Crystal record: BaDyO6I (P312)

BaDyO6I was modelled from BaLuO6I (P312; itself a constructed crystal) by replacing Lu by Gd, then replacing Gd by Dy.

Method
PBEsol: plane-wave DFT (VASP), gave the structure
HSE06: hybrid DFT (VASP), at the PBEsol geometry
SevenNet-0: machine-learned potential, relaxed for itself

Computing times, on virtual CPUs of a shared Intel Xeon server
Method | k-points | One run
PBEsol (VASP) | 5×5×4 | 8.1 min on 12 CPUs
r2SCAN (VASP) | 5×5×4 | 13 min on 16 CPUs
SCAN+rVV10 (VASP) | 5×5×4 | 21 min on 16 CPUs
r2SCAN+SOC (VASP) | 5×5×4 | 49 min on 16 CPUs
HSE06 (VASP) | 3×3×3 | 23 min on 16 CPUs
SevenNet-0 | n/a | under 1 s on 1 CPU
One run is the wall time to compute the 9-atom cell from scratch, at fixed geometry with those k-points, plus any analysis of its bands, orbitals and charges, which differs between methods.

Spin-orbit coupling is left out of the properties listed below, though the crystal holds I. The formation energy's elemental references include the I2 molecule. PBEsol: Without U the 4f levels lie too near the Fermi level. HSE06: An open 4f shell can settle in one of several states. The spins were started parallel, and another order may lie lower.

Properties
Band gap (eV): PBEsol gives 0.00, HSE06 gives 1.72
Formation energy (eV/atom): PBEsol gives −2.026, SevenNet-0 gives −2.000
Spin moment per atom (μB): PBEsol gives 0.56, HSE06 gives 0.56
Volume per atom (Å³): PBEsol gives 16.65, SevenNet-0 gives 17.34
Bulk modulus (GPa): SevenNet-0 gives 70

It has no band gap in PBEsol. The hybrid LC-ωPBE in the program VASP has no result, as it ends with partly filled bands, in which exact exchange at long range can trap a run.

Stability
At 0 K, SevenNet-0 finds no imaginary vibration in a supercell of 72 atoms.

Structure
data_BaDyO6I
_symmetry_space_group_name_H-M 'P312'
_symmetry_Int_Tables_number 149
_cell_length_a 5.629
_cell_length_b 5.629
_cell_length_c 5.461
_cell_angle_alpha 90
_cell_angle_beta 90
_cell_angle_gamma 120
loop_
_atom_site_label
_atom_site_fract_x
_atom_site_fract_y
_atom_site_fract_z
O1 0.645 0.0444 0.3013
I1 0.6667 0.3333 0.5
Ba1 0 0 0
Dy1 0.3333 0.6667 0.5